Relaxed structures: Pm-3m LaAlO3(100) on I4/mmm BaO2(001)

4 cells of LaAlO3(100) on 4 of BaO2(001), with [001] along [100]; the film is strained by +0.4% and +0.4% in the plane and −0.1% along its normal. The learned potential PET-MAD placed the film on the substrate, for up to three pairs of terminations. DFT then relaxed up to 6 Å on each side of the interface, with the rest of the substrate held and the rest of the film rigid, and the same atoms of each slab alone.

The interface (20 Al, 24 Ba, 20 La and 108 O atoms), relaxed in r2SCAN+rVV10:
172
Lattice="7.5807 0 0 0 7.5807 0 0 0 51.84" pbc="T T F"
O 3.787 3.781 6.652
O 7.577 3.781 6.652
O 3.787 7.572 6.652
O 7.577 7.572 6.652
Ba 1.89 1.881 7.411
Ba 5.68 1.881 7.411
Ba 1.89 5.672 7.411
Ba 5.68 5.672 7.411
O 3.784 3.783 8.146
O 7.574 3.783 8.146
O 3.784 7.573 8.146
O 7.574 7.573 8.146
O 1.892 1.896 10.049
O 5.683 1.896 10.049
O 1.892 5.687 10.049
O 5.683 5.687 10.049
Ba 3.787 3.784 10.791
Ba 7.577 3.784 10.791
Ba 3.787 7.574 10.791
Ba 7.577 7.574 10.791
O 1.895 1.895 11.528
O 5.686 1.895 11.528
O 1.895 5.686 11.528
O 5.686 5.686 11.528
O 0 0 13.445
O 3.79 0 13.445
O 0 3.79 13.445
O 3.79 3.79 13.445
Ba 1.895 1.895 14.19
Ba 5.686 1.895 14.19
Ba 1.895 5.686 14.19
Ba 5.686 5.686 14.19
O 0 0 14.935
O 3.79 0 14.935
O 0 3.79 14.935
O 3.79 3.79 14.935
O 1.895 1.895 16.851
O 5.686 1.895 16.851
O 1.895 5.686 16.851
O 5.686 5.686 16.851
Ba 0 0 17.596
Ba 3.79 0 17.596
Ba 0 3.79 17.596
Ba 3.79 3.79 17.596
O 1.895 1.895 18.341
O 5.686 1.895 18.341
O 1.895 5.686 18.341
O 5.686 5.686 18.341
O 0 0 20.258
O 3.79 0 20.258
O 0 3.79 20.258
O 3.79 3.79 20.258
Ba 1.89 1.918 21.003
Ba 5.692 1.92 21.003
Ba 1.902 5.661 20.982
Ba 5.68 5.663 20.982
O 0.001 0.019 21.732
O 3.791 0.004 21.737
O 0.001 3.785 21.742
O 3.791 3.772 21.744
O 1.82 5.434 23.637
O 5.764 5.436 23.636
O 1.958 2.17 23.791
O 5.627 2.171 23.791
Ba 3.796 0.189 24.343
Ba 0.005 7.345 24.302
Ba 0.002 3.747 24.594
Ba 3.792 3.937 24.634
O 2.088 5.977 24.978
O 5.503 5.978 24.979
O 1.651 1.535 25.091
O 5.939 1.536 25.09
O 1.769 3.698 26.779
O 5.821 3.698 26.78
Al 2.059 1.875 26.895
O 3.795 1.905 26.943
Al 5.531 1.874 26.895
O 0.005 5.67 26.889
Al 1.863 5.67 26.873
Al 5.727 5.67 26.873
O 1.818 0.033 27.032
O 5.773 0.033 27.03
O 3.795 5.617 26.987
O 1.689 1.948 28.692
O 5.903 1.947 28.692
La 0.005 3.846 28.74
La 3.796 3.829 28.734
La 0.004 7.499 28.747
La 3.794 7.486 28.707
O 1.902 5.604 28.758
O 5.689 5.605 28.757
O 3.796 1.867 30.503
Al 1.877 1.88 30.609
Al 5.714 1.879 30.609
O 5.671 3.769 30.65
O 0.005 5.662 30.627
Al 1.906 5.66 30.639
O 3.795 5.673 30.63
Al 5.685 5.66 30.639
O 1.909 7.561 30.602
O 5.683 7.561 30.602
O 0.005 1.874 30.708
O 1.921 3.768 30.65
O 1.9 1.875 32.506
O 5.69 1.875 32.506
La 0.006 3.77 32.506
La 3.796 3.77 32.506
O 1.9 5.665 32.506
O 5.69 5.665 32.506
La 0.006 7.56 32.506
La 3.796 7.56 32.506
O 0.005 1.874 34.391
Al 1.901 1.875 34.392
O 3.795 1.874 34.391
Al 5.691 1.875 34.392
O 1.903 3.77 34.392
O 5.694 3.77 34.392
O 0.005 5.665 34.391
Al 1.901 5.665 34.392
O 3.795 5.665 34.391
Al 5.691 5.665 34.392
O 1.903 7.56 34.392
O 5.694 7.56 34.392
O 1.9 1.875 36.277
O 5.69 1.875 36.277
La 0.006 3.77 36.277
La 3.796 3.77 36.277
O 1.9 5.665 36.277
O 5.69 5.665 36.277
La 0.006 7.56 36.277
La 3.796 7.56 36.277
O 0.005 1.874 38.163
Al 1.901 1.875 38.163
O 3.795 1.874 38.163
Al 5.691 1.875 38.163
O 1.903 3.77 38.163
O 5.694 3.77 38.163
O 0.005 5.665 38.163
Al 1.901 5.665 38.163
O 3.795 5.665 38.163
Al 5.691 5.665 38.163
O 1.903 7.56 38.163
O 5.694 7.56 38.163
O 1.771 1.873 40.044
O 5.82 1.876 40.045
La 3.794 3.81 40.022
O 1.933 5.666 40.046
O 5.657 5.663 40.046
La 3.793 7.525 40.021
La 0.004 3.787 40.054
La 0.004 7.549 40.054
O 3.795 1.869 41.643
Al 1.926 1.875 41.909
Al 5.665 1.875 41.909
O 1.918 3.769 41.935
O 5.673 3.769 41.939
O 0.003 5.66 41.853
O 1.91 7.561 41.941
O 5.682 7.561 41.934
Al 1.857 5.665 41.99
O 3.793 5.667 41.953
Al 5.732 5.665 41.989
O 0.005 1.878 42.141
La 3.798 0.017 43.645
La 3.799 3.74 43.646
O 2.277 1.88 43.767
O 5.308 1.873 43.766
La 0.004 0.134 43.923
La 0.015 3.611 43.924
O 1.9 5.661 43.914
O 5.678 5.672 43.912
O 0.005 1.873 45.207

The strained slab of Pm-3m LaAlO3(100) alone (20 Al, 20 La and 60 O atoms), relaxed in r2SCAN+rVV10:
100
Lattice="7.5807 0 0 0 7.5807 0 0 0 32" pbc="T T F"
O 1.774 0.099 6.814
O 5.822 0.099 6.814
O 1.774 3.653 6.815
O 5.822 3.653 6.815
O 3.799 5.667 6.832
O 0.008 5.666 6.918
Al 1.874 5.668 6.864
Al 5.722 5.668 6.864
Al 2.085 1.876 6.972
Al 5.512 1.876 6.972
O 3.798 1.875 7.114
O 1.639 1.876 8.707
O 5.957 1.876 8.707
La 0.008 3.832 8.674
La 3.798 3.847 8.682
O 1.958 5.666 8.701
O 5.639 5.666 8.701
La 0.008 7.502 8.676
La 3.798 7.487 8.684
O 3.798 1.881 10.462
Al 1.873 1.876 10.59
Al 5.723 1.876 10.59
O 1.914 3.776 10.585
O 5.682 3.776 10.585
O 0.007 5.671 10.554
Al 1.909 5.666 10.608
O 3.798 5.661 10.615
Al 5.687 5.666 10.608
O 1.925 7.556 10.584
O 5.672 7.556 10.585
O 0.008 1.87 10.727
O 1.902 1.876 12.474
O 5.693 1.876 12.474
La 0.008 3.771 12.474
La 3.799 3.771 12.474
O 1.902 5.666 12.474
O 5.693 5.666 12.474
La 0.008 7.561 12.474
La 3.799 7.561 12.474
O 0.007 1.875 14.359
Al 1.903 1.876 14.36
O 3.798 1.875 14.359
Al 5.694 1.876 14.36
O 1.906 3.771 14.36
O 5.696 3.771 14.36
O 0.007 5.666 14.359
Al 1.903 5.666 14.36
O 3.798 5.666 14.359
Al 5.694 5.666 14.36
O 1.906 7.561 14.36
O 5.696 7.561 14.36
O 1.902 1.876 16.245
O 5.693 1.876 16.245
La 0.008 3.771 16.245
La 3.799 3.771 16.245
O 1.902 5.666 16.245
O 5.693 5.666 16.245
La 0.008 7.561 16.245
La 3.799 7.561 16.245
O 0.007 1.875 18.13
Al 1.903 1.876 18.131
O 3.798 1.875 18.13
Al 5.694 1.876 18.131
O 1.906 3.771 18.131
O 5.696 3.771 18.131
O 0.007 5.666 18.13
Al 1.903 5.666 18.131
O 3.798 5.666 18.13
Al 5.694 5.666 18.131
O 1.906 7.561 18.131
O 5.696 7.561 18.131
O 1.774 1.873 20.012
O 5.822 1.877 20.013
La 0.006 3.788 20.022
La 3.796 3.811 19.989
O 1.935 5.667 20.014
O 5.659 5.665 20.014
La 0.006 7.55 20.022
La 3.796 7.526 19.989
O 3.798 1.87 21.611
O 0.006 5.661 21.821
Al 1.929 1.876 21.877
Al 5.668 1.876 21.877
O 1.921 3.77 21.903
O 5.676 3.77 21.907
O 3.796 5.668 21.921
O 1.912 7.562 21.909
O 5.685 7.562 21.902
Al 1.859 5.666 21.957
Al 5.734 5.666 21.956
O 0.008 1.879 22.109
La 3.8 0.018 23.613
La 3.802 3.741 23.614
O 2.28 1.881 23.735
O 5.31 1.874 23.734
La 0.007 0.135 23.891
La 0.018 3.612 23.892
O 1.902 5.662 23.882
O 5.68 5.673 23.88
O 0.008 1.874 25.175

The interface (20 Al, 24 Ba, 20 La and 108 O atoms), relaxed in r2SCAN+rVV10:
172
Lattice="7.5807 0 0 0 7.5807 0 0 0 51.2" pbc="T T F"
O 3.787 3.781 6.727
O 7.577 3.781 6.727
O 3.787 7.572 6.727
O 7.577 7.572 6.727
Ba 1.89 1.881 7.486
Ba 5.68 1.881 7.486
Ba 1.89 5.672 7.486
Ba 5.68 5.672 7.486
O 3.784 3.783 8.221
O 7.574 3.783 8.221
O 3.784 7.573 8.221
O 7.574 7.573 8.221
O 1.892 1.896 10.124
O 5.683 1.896 10.124
O 1.892 5.687 10.124
O 5.683 5.687 10.124
Ba 3.787 3.784 10.866
Ba 7.577 3.784 10.866
Ba 3.787 7.574 10.866
Ba 7.577 7.574 10.866
O 1.895 1.895 11.603
O 5.686 1.895 11.603
O 1.895 5.686 11.603
O 5.686 5.686 11.603
O 0 0 13.519
O 3.79 0 13.519
O 0 3.79 13.519
O 3.79 3.79 13.519
Ba 1.895 1.895 14.264
Ba 5.686 1.895 14.264
Ba 1.895 5.686 14.264
Ba 5.686 5.686 14.264
O 0 0 15.009
O 3.79 0 15.009
O 0 3.79 15.009
O 3.79 3.79 15.009
O 1.895 1.895 16.926
O 5.686 1.895 16.926
O 1.895 5.686 16.926
O 5.686 5.686 16.926
Ba 0 0 17.671
Ba 3.79 0 17.671
Ba 0 3.79 17.671
Ba 3.79 3.79 17.671
O 1.895 1.895 18.416
O 5.686 1.895 18.416
O 1.895 5.686 18.416
O 5.686 5.686 18.416
O 0 0 20.332
O 3.79 0 20.332
O 0 3.79 20.332
O 3.79 3.79 20.332
Ba 1.895 1.894 21.084
Ba 5.685 1.877 21.07
Ba 1.895 5.683 21.084
Ba 5.685 5.701 21.07
O 0 0 21.817
O 3.79 0 21.817
O 3.812 3.791 21.806
O 7.558 3.791 21.806
O 5.682 1.839 23.798
O 1.891 1.868 23.763
O 1.893 5.715 23.763
O 5.684 5.744 23.798
Ba 3.86 3.793 24.409
Ba 7.512 3.789 24.413
Ba 3.751 0.002 24.572
Ba 0.028 7.579 24.564
O 1.901 2.346 25.15
O 1.896 5.238 25.15
O 5.684 1.909 25.266
O 5.684 5.673 25.267
O 1.884 0.003 26.242
O 0.006 3.788 27.426
O 3.772 3.79 27.427
O 7.202 0 27.545
La 1.889 1.84 27.524
La 1.889 5.747 27.524
O 4.152 7.579 27.543
La 5.679 1.878 27.68
La 5.679 5.704 27.68
O 1.888 0.004 29.275
Al 3.81 0 29.433
Al 7.546 0 29.433
O 3.789 1.896 29.419
O 7.568 1.896 29.421
Al 0.02 3.79 29.39
Al 3.756 3.79 29.389
O 5.679 3.794 29.414
O 3.781 5.684 29.419
O 7.576 5.684 29.418
O 1.888 3.786 29.479
O 5.678 7.576 29.686
O 3.676 0 31.317
La 1.888 1.895 31.319
La 5.678 1.916 31.341
O 3.809 3.79 31.313
O 7.547 3.791 31.313
La 1.888 5.686 31.319
La 5.678 5.665 31.342
O 0.099 7.58 31.317
Al 3.783 0 33.206
Al 7.574 0 33.206
O 3.786 1.895 33.206
O 7.576 1.895 33.206
O 1.887 3.79 33.206
Al 3.783 3.79 33.206
O 5.678 3.79 33.206
Al 7.574 3.79 33.206
O 3.786 5.685 33.206
O 7.576 5.685 33.206
O 1.887 7.58 33.206
O 5.678 7.58 33.206
O 3.782 0 35.092
O 7.573 0 35.092
La 1.888 1.895 35.092
La 5.679 1.895 35.092
O 3.782 3.79 35.092
O 7.573 3.79 35.092
La 1.888 5.685 35.092
La 5.679 5.685 35.092
Al 3.783 0 36.977
Al 7.574 0 36.977
O 3.786 1.895 36.977
O 7.576 1.895 36.977
O 1.887 3.79 36.977
Al 3.783 3.79 36.977
O 5.678 3.79 36.977
Al 7.574 3.79 36.977
O 3.786 5.685 36.977
O 7.576 5.685 36.977
O 1.887 7.58 36.977
O 5.678 7.58 36.977
O 3.782 0 38.863
O 7.573 0 38.863
La 1.888 1.895 38.863
La 5.679 1.895 38.863
O 3.782 3.79 38.863
O 7.573 3.79 38.863
La 1.888 5.685 38.863
La 5.679 5.685 38.863
O 1.888 0 40.6
O 3.802 1.901 40.741
O 7.557 1.901 40.74
Al 3.79 3.789 40.72
O 5.678 3.791 40.711
Al 7.567 3.789 40.719
O 3.797 5.677 40.74
O 7.562 5.677 40.741
Al 0.022 7.58 40.738
Al 3.755 7.579 40.737
O 1.888 3.786 40.771
O 5.678 7.576 40.858
La 1.889 1.961 42.647
La 5.678 1.975 42.639
O 3.836 3.788 42.623
O 7.518 3.787 42.622
La 1.888 5.62 42.645
La 5.678 5.607 42.639
O 0.252 7.578 42.614
O 3.522 7.577 42.615
O 5.678 0.002 44.218
Al 7.392 0 44.349
Al 3.964 7.58 44.349
O 1.887 3.791 44.418
O 0.119 1.781 44.511
O 3.656 1.78 44.511
Al 0.022 3.79 44.459
Al 3.753 3.79 44.459
O 5.677 3.789 44.502
O 0.117 5.798 44.508
O 3.659 5.797 44.511

The strained slab of Pm-3m LaAlO3(100) alone (20 Al, 20 La and 60 O atoms), relaxed in r2SCAN+rVV10:
100
Lattice="7.5807 0 0 0 7.5807 0 0 0 32" pbc="T T F"
O 1.885 0.264 6.825
La 1.885 2.01 8.146
O 3.801 3.748 8.144
O 7.549 3.748 8.144
La 1.885 6.103 8.07
O 4.156 7.536 8.286
O 7.194 7.535 8.286
La 5.675 1.867 8.404
La 5.675 5.704 8.435
O 1.885 0.149 9.911
Al 3.806 0.009 10.147
Al 7.544 0.009 10.147
O 3.909 1.902 10.135
O 7.441 1.902 10.135
Al 0.031 3.808 10.083
Al 3.739 3.808 10.082
O 5.675 3.9 10.124
O 0.09 5.694 10.114
O 3.679 5.693 10.113
O 1.885 3.668 10.201
O 5.675 7.488 10.412
O 0.117 0.005 12.019
O 3.652 0.005 12.019
La 1.885 1.896 12.027
O 3.807 3.799 12.021
O 7.543 3.799 12.021
La 1.885 5.67 12.015
La 5.675 1.923 12.051
La 5.676 5.655 12.067
Al 3.781 0 13.916
Al 7.571 0 13.916
O 3.783 1.895 13.916
O 7.574 1.895 13.916
O 1.885 3.789 13.916
Al 3.781 3.79 13.916
O 5.675 3.789 13.916
Al 7.571 3.79 13.916
O 3.783 5.685 13.916
O 7.574 5.685 13.916
O 1.885 7.58 13.916
O 5.675 7.58 13.916
O 3.78 0 15.801
O 7.57 0 15.801
La 1.886 1.895 15.802
La 5.676 1.895 15.802
O 3.78 3.79 15.801
O 7.57 3.79 15.801
La 1.886 5.685 15.802
La 5.676 5.685 15.802
Al 3.781 0 17.687
Al 7.571 0 17.687
O 3.783 1.895 17.687
O 7.574 1.895 17.687
O 1.885 3.789 17.687
Al 3.781 3.79 17.687
O 5.675 3.789 17.687
Al 7.571 3.79 17.687
O 3.783 5.685 17.687
O 7.574 5.685 17.687
O 1.885 7.58 17.687
O 5.675 7.58 17.687
O 3.78 0 19.573
O 7.57 0 19.573
La 1.886 1.895 19.573
La 5.676 1.895 19.573
O 3.78 3.79 19.573
O 7.57 3.79 19.573
La 1.886 5.685 19.573
La 5.676 5.685 19.573
O 1.885 0 21.309
Al 3.787 3.789 21.43
O 5.676 3.791 21.421
Al 7.564 3.788 21.429
Al 0.019 7.579 21.447
Al 3.752 7.579 21.447
O 3.799 1.901 21.451
O 7.555 1.901 21.45
O 1.885 3.786 21.481
O 3.795 5.677 21.45
O 7.56 5.677 21.451
O 5.676 7.576 21.568
La 5.676 1.975 23.349
O 3.834 3.788 23.333
O 7.515 3.787 23.332
La 5.676 5.607 23.349
O 0.249 7.578 23.324
O 3.519 7.577 23.325
La 1.886 1.961 23.357
La 1.885 5.62 23.355
O 5.676 0.002 24.928
Al 7.39 0 25.059
O 1.885 3.791 25.128
Al 3.962 7.58 25.059
O 0.117 1.781 25.22
O 3.653 1.78 25.221
Al 0.019 3.789 25.168
Al 3.75 3.79 25.169
O 5.674 3.789 25.211
O 0.115 5.798 25.218
O 3.656 5.797 25.221

The interface (20 Al, 24 Ba, 20 La and 108 O atoms), relaxed in r2SCAN+rVV10:
172
Lattice="7.5807 0 0 0 7.5807 0 0 0 53.76" pbc="T T F"
O 3.787 3.781 7.101
O 7.577 3.781 7.101
O 3.787 7.572 7.101
O 7.577 7.572 7.101
Ba 1.89 1.881 7.859
Ba 5.68 1.881 7.859
Ba 1.89 5.672 7.859
Ba 5.68 5.672 7.859
O 3.784 3.783 8.594
O 7.574 3.783 8.594
O 3.784 7.573 8.594
O 7.574 7.573 8.594
O 1.892 1.896 10.497
O 5.683 1.896 10.497
O 1.892 5.687 10.497
O 5.683 5.687 10.497
Ba 3.787 3.784 11.239
Ba 7.577 3.784 11.239
Ba 3.787 7.574 11.239
Ba 7.577 7.574 11.239
O 1.895 1.895 11.976
O 5.686 1.895 11.976
O 1.895 5.686 11.976
O 5.686 5.686 11.976
O 0 0 13.893
O 3.79 0 13.893
O 0 3.79 13.893
O 3.79 3.79 13.893
Ba 1.895 1.895 14.638
Ba 5.686 1.895 14.638
Ba 1.895 5.686 14.638
Ba 5.686 5.686 14.638
O 0 0 15.383
O 3.79 0 15.383
O 0 3.79 15.383
O 3.79 3.79 15.383
O 1.895 1.895 17.299
O 5.686 1.895 17.299
O 1.895 5.686 17.299
O 5.686 5.686 17.299
Ba 0 0 18.044
Ba 3.79 0 18.044
Ba 0 3.79 18.044
Ba 3.79 3.79 18.044
O 1.895 1.895 18.789
O 5.686 1.895 18.789
O 1.895 5.686 18.789
O 5.686 5.686 18.789
O 0 0 20.706
O 3.79 0 20.706
O 0 3.79 20.706
O 3.79 3.79 20.706
Ba 1.895 1.923 21.456
Ba 5.686 1.922 21.456
Ba 1.895 5.653 21.452
Ba 5.686 5.652 21.452
O 0 0.009 22.176
O 3.791 0.01 22.176
O 0 3.783 22.195
O 3.791 3.783 22.195
O 1.895 5.661 24.125
O 5.686 5.661 24.125
O 1.896 1.929 24.183
O 5.686 1.929 24.182
Ba 0 7.524 24.692
Ba 3.791 7.523 24.692
Ba 0 3.869 25.14
Ba 3.79 3.867 25.137
O 1.896 1.748 25.641
O 5.686 1.748 25.641
O 1.896 5.81 25.609
O 5.686 5.81 25.609
O 0 3.306 27.734
O 3.79 3.306 27.734
La 1.895 1.871 28.042
La 5.686 1.871 28.041
O 1.895 7.397 29.547
O 5.686 7.394 29.547
O -0.001 1.529 29.588
O 3.792 1.529 29.589
Al 0 3.707 29.587
Al 3.79 3.707 29.587
O 1.895 3.484 29.754
O 5.686 3.486 29.753
O 0.002 5.482 29.845
O 3.789 5.482 29.845
Al 0 7.271 29.835
Al 3.79 7.271 29.835
La 1.895 5.394 31.542
La 5.685 5.394 31.542
La 1.894 1.683 31.614
La 5.685 1.683 31.613
O 0 3.478 31.552
O 3.791 3.478 31.553
O 0.001 7.389 31.621
O 3.791 7.388 31.621
O 0.01 1.652 33.497
O 3.782 1.652 33.496
Al 0 3.542 33.466
O 1.895 3.549 33.453
Al 3.791 3.542 33.466
O 5.686 3.531 33.454
O 3.8 5.427 33.453
O 7.572 5.426 33.453
Al 0 7.326 33.484
O 1.895 7.319 33.484
Al 3.791 7.326 33.484
O 5.686 7.338 33.484
La 1.896 1.643 35.356
La 5.686 1.643 35.356
O 0 3.539 35.356
O 3.79 3.539 35.356
La 1.896 5.434 35.356
La 5.686 5.434 35.356
O 0 7.329 35.356
O 3.79 7.329 35.356
O 0.003 1.644 37.242
O 3.793 1.644 37.242
Al 0.001 3.539 37.241
O 1.895 3.538 37.241
Al 3.791 3.539 37.241
O 5.685 3.538 37.241
O 0.003 5.434 37.242
O 3.793 5.434 37.242
Al 0.001 7.329 37.241
O 1.895 7.329 37.241
Al 3.791 7.329 37.241
O 5.685 7.329 37.241
La 1.896 1.643 39.127
La 5.686 1.643 39.127
O 0 3.539 39.127
O 3.79 3.539 39.127
La 1.896 5.434 39.127
La 5.686 5.434 39.127
O 0 7.329 39.127
O 3.79 7.329 39.127
O 0.003 1.644 41.013
O 3.793 1.644 41.013
Al 0.001 3.539 41.012
O 1.895 3.538 41.012
Al 3.791 3.539 41.012
O 5.685 3.538 41.012
O 0.003 5.434 41.013
O 3.793 5.434 41.013
Al 0.001 7.329 41.012
O 1.895 7.329 41.012
Al 3.791 7.329 41.012
O 5.685 7.329 41.012
La 1.895 1.613 42.929
La 5.685 1.611 42.927
O 3.79 3.582 42.87
O 7.579 3.583 42.87
La 1.895 5.471 42.893
La 5.686 5.471 42.891
O 3.79 7.282 42.908
O 7.58 7.281 42.908
O 3.792 1.687 44.613
O 7.579 1.687 44.612
Al 0 3.482 44.667
Al 3.791 3.483 44.667
O 1.895 7.275 44.711
O 5.685 7.273 44.711
O 0.003 5.326 44.858
O 3.791 5.326 44.859
Al 3.789 7.494 44.852
Al 7.579 7.494 44.852
O 1.895 3.611 44.992
O 5.686 3.614 44.996
La 1.895 5.777 46.476
La 5.685 5.776 46.476
O 3.788 7.052 46.685
O 7.578 7.052 46.685

The strained slab of Pm-3m LaAlO3(100) alone (20 Al, 20 La and 60 O atoms), relaxed in r2SCAN+rVV10:
100
Lattice="7.5807 0 0 0 7.5807 0 0 0 32" pbc="T T F"
O 0 3.224 6.53
O 3.79 3.224 6.529
La 1.895 1.937 6.774
La 5.686 1.938 6.774
O 1.895 7.414 8.254
O 5.686 7.41 8.252
O 3.792 1.531 8.387
O 7.579 1.532 8.387
Al 0 3.688 8.365
Al 3.79 3.687 8.365
O 1.895 3.472 8.508
O 5.686 3.476 8.507
O 0.002 5.472 8.593
O 3.788 5.472 8.593
Al 0 7.268 8.572
Al 3.791 7.268 8.572
O 0 3.482 10.31
O 3.791 3.482 10.31
La 1.895 5.391 10.301
La 5.686 5.39 10.3
La 1.895 1.666 10.358
La 5.686 1.665 10.357
O -0.001 7.36 10.367
O 3.791 7.36 10.367
O 0.012 1.639 12.243
O 3.779 1.639 12.243
Al 0 3.531 12.218
O 1.895 3.541 12.205
Al 3.791 3.531 12.218
O 5.686 3.518 12.206
O 3.802 5.417 12.214
O 7.569 5.417 12.214
Al 0 7.314 12.235
O 1.895 7.305 12.23
Al 3.791 7.314 12.235
O 5.686 7.329 12.231
La 1.896 1.632 14.107
La 5.686 1.632 14.107
O 0 3.527 14.107
O 3.79 3.527 14.107
La 1.896 5.423 14.107
La 5.686 5.423 14.107
O 0 7.318 14.107
O 3.79 7.318 14.107
O 0.003 1.632 15.993
O 3.793 1.632 15.993
Al 0.001 3.527 15.993
O 1.895 3.527 15.993
Al 3.791 3.527 15.993
O 5.685 3.527 15.993
O 0.003 5.423 15.993
O 3.793 5.423 15.993
Al 0.001 7.318 15.993
O 1.895 7.317 15.993
Al 3.791 7.318 15.993
O 5.685 7.317 15.993
La 1.896 1.632 17.878
La 5.686 1.632 17.878
O 0 3.527 17.878
O 3.79 3.527 17.878
La 1.896 5.423 17.878
La 5.686 5.423 17.878
O 0 7.318 17.878
O 3.79 7.318 17.878
O 0.003 1.632 19.764
O 3.793 1.632 19.764
Al 0.001 3.527 19.764
O 1.895 3.527 19.764
Al 3.791 3.527 19.764
O 5.685 3.527 19.764
O 0.003 5.423 19.764
O 3.793 5.423 19.764
Al 0.001 7.318 19.764
O 1.895 7.317 19.764
Al 3.791 7.318 19.764
O 5.685 7.317 19.764
O 3.79 3.571 21.622
O 7.579 3.571 21.621
La 1.895 5.46 21.644
La 5.686 5.46 21.643
La 1.895 1.602 21.68
La 5.685 1.6 21.678
O 3.79 7.271 21.66
O 7.58 7.27 21.66
O 3.792 1.676 23.365
O 7.579 1.675 23.364
Al 0 3.471 23.418
Al 3.791 3.471 23.418
O 1.895 7.264 23.462
O 5.685 7.262 23.462
O 0.003 5.315 23.609
O 3.791 5.314 23.61
Al 3.789 7.483 23.604
Al 7.579 7.482 23.604
O 1.895 3.6 23.744
O 5.686 3.603 23.747
La 1.895 5.766 25.228
La 5.685 5.764 25.227
O 3.788 7.041 25.437
O 7.578 7.041 25.437
